Relaxed surfaces of ScRu2Al2 (I4/mmm)

Miller indices refer to the conventional cell with roughly a = 3.2 Å, c = 14.4 Å. A slab's termination, or an adsorbate's site, needn't be the most stable one. Unless it was free, the lattice is the bulk crystal's, which may come from another functional.

A (001) slab (2 Al, 2 Ru and 1 Sc atoms), relaxed in RPBE:
5
Lattice="3.225 0 0 0 3.225 0 0 0 20.7621" pbc="T T F"
Al 0 0 7.5
Ru 1.612 1.612 8.597
Sc 0 0 10.381
Ru 1.612 1.612 12.165
Al 0 0 13.262

A (001) slab with CO added as an adsorbate (8 Al, 1 C, 1 O, 8 Ru and 4 Sc atoms), relaxed in RPBE with the first 12 atoms held:
22
Lattice="6.4499 0 0 0 6.4499 0 0 0 20.7621" pbc="T T F"
Al 0 0 6.25
Al 3.225 0 6.25
Al 0 3.225 6.25
Al 3.225 3.225 6.25
Ru 1.612 1.612 7.347
Ru 4.837 1.612 7.347
Ru 1.612 4.837 7.347
Ru 4.837 4.837 7.347
Sc 0 0 9.131
Sc 3.225 0 9.131
Sc 0 3.225 9.131
Sc 3.225 3.225 9.131
Ru 4.838 4.837 10.744
Ru 4.838 1.612 10.898
Ru 1.611 4.837 10.899
Ru 1.611 1.612 11.511
Al 3.351 3.351 12.04
Al 6.322 3.352 12.044
Al 3.351 6.324 12.04
Al 6.322 6.323 12.044
C 1.612 1.612 13.38
O 1.612 1.612 14.561

A (001) slab with CO added as an adsorbate (8 Al, 1 C, 1 O, 8 Ru and 4 Sc atoms), relaxed in RPBE with the first 12 atoms held:
22
Lattice="6.4499 0 0 0 6.4499 0 0 0 20.7621" pbc="T T F"
Al 0 0 6.25
Al 3.225 0 6.25
Al 0 3.225 6.25
Al 3.225 3.225 6.25
Ru 1.612 1.612 7.347
Ru 4.837 1.612 7.347
Ru 1.612 4.837 7.347
Ru 4.837 4.837 7.347
Sc 0 0 9.131
Sc 3.225 0 9.131
Sc 0 3.225 9.131
Sc 3.225 3.225 9.131
Ru 4.83 4.835 10.849
Ru 4.812 1.612 10.855
Ru 1.608 4.861 10.853
Ru 1.552 1.635 11.102
Al 3.246 3.286 11.979
Al 3.256 6.403 11.986
Al 6.42 3.445 12.132
Al 6.382 6.265 12.137
C 0.601 1.503 12.904
O 0.32 2.463 13.729

A (001) slab (8 Al, 8 Ru and 4 Sc atoms), relaxed in RPBE with the first 12 atoms held:
20
Lattice="6.4499 0 0 0 6.4499 0 0 0 20.7621" pbc="T T F"
Al 0 0 6.25
Al 3.225 0 6.25
Al 0 3.225 6.25
Al 3.225 3.225 6.25
Ru 1.612 1.612 7.347
Ru 4.837 1.612 7.347
Ru 1.612 4.837 7.347
Ru 4.837 4.837 7.347
Sc 0 0 9.131
Sc 3.225 0 9.131
Sc 0 3.225 9.131
Sc 3.225 3.225 9.131
Ru 1.611 1.612 10.919
Ru 4.838 1.612 10.914
Ru 1.611 4.837 10.915
Ru 4.838 4.837 10.915
Al 3.225 0 12.013
Al 3.225 3.225 12.013
Al 6.449 3.226 12.017
Al 6.449 6.449 12.017
